Relaxed structures from a DFT study of the aqueous cleavage of the Si-H bond of Si(SiH3)3-H (a cluster model of silicon) by water; 3 further explicit waters

They can include metastable forms and fragments. Learned potentials proposed many of the starting structures.

The reactants' complex (18 H, 4 O and 4 Si atoms, singlet), relaxed in B3LYP-D4 in a continuum of water:
26
pbc="F F F"
Si 0.887 -1.354 2.109
Si 1.086 -0.852 -0.174
Si 3.314 -1.144 -0.851
Si -0.301 -2.283 -1.412
H 0.684 0.558 -0.42
O -2.087 1.394 -1.747
O -2.622 0.346 0.74
O -0.785 2.043 1.87
O -0.416 3.242 -0.576
H 1.659 -0.392 2.939
H 1.422 -2.719 2.357
H -0.534 -1.325 2.544
H 3.473 -0.846 -2.299
H 3.729 -2.552 -0.615
H 4.226 -0.252 -0.086
H 0.199 -3.68 -1.312
H -0.324 -1.892 -2.847
H -1.694 -2.246 -0.893
H -1.582 0.87 -2.387
H -1.455 2.082 -1.419
H -2.45 0.594 -0.202
H -2.416 -0.599 0.799
H -1.461 1.389 1.561
H -1.235 2.574 2.543
H -0.52 2.91 0.351
H -0.797 4.133 -0.572

The products' complex (18 H, 4 O and 4 Si atoms, singlet), relaxed in B3LYP-D4 in a continuum of water:
26
pbc="F F F"
Si 1.2 -0.885 1.303
Si 0.956 0.794 -0.333
Si 1.827 0.042 -2.379
Si 2.101 2.727 0.373
H -0.449 -3.711 -1.919
O -0.67 1.121 -0.586
O -2.202 -1.164 -1.069
O -2.06 1.513 1.657
O -2.811 -1.112 1.615
H 0.504 -2.135 0.897
H 2.644 -1.189 1.496
H 0.638 -0.438 2.605
H 3.267 -0.287 -2.202
H 1.113 -1.175 -2.845
H 1.706 1.091 -3.427
H 1.54 3.231 1.656
H 1.992 3.812 -0.639
H 3.541 2.415 0.579
H -1.192 1.349 0.237
H -3.76 -1.272 1.734
H -1.588 -1.878 -1.3
H -0.16 -3.514 -1.242
H -1.472 1.67 2.412
H -2.372 0.577 1.759
H -1.645 -0.353 -1.028
H -2.647 -1.231 0.647

An intermediate (18 H, 4 O and 4 Si atoms, singlet), relaxed in B3LYP-D4 in a continuum of water:
26
pbc="F F F"
Si -1.933 1.772 1.692
Si 0.197 1.102 0.979
Si 0.902 1.636 -1.19
Si 1.771 0.352 2.544
H 0.677 2.583 1.361
O -1.922 -0.873 -1.645
O -0.364 -0.676 0.448
O -0.208 -2.243 -2.824
O 1.351 -2.128 -0.888
H -3.011 0.737 1.673
H -1.875 2.297 3.089
H -2.421 2.901 0.846
H 0.17 2.849 -1.661
H 0.757 0.613 -2.266
H 2.347 2.012 -1.158
H 1.839 -1.12 2.787
H 3.142 0.772 2.127
H 1.53 0.989 3.873
H -2.73 -1.364 -1.427
H -1.406 -0.773 -0.778
H -0.729 -1.191 1.185
H 0.526 -2.252 -2.049
H -1.001 -1.668 -2.407
H 0.158 -1.748 -3.578
H 0.739 -1.595 -0.28
H 1.493 -2.982 -0.451
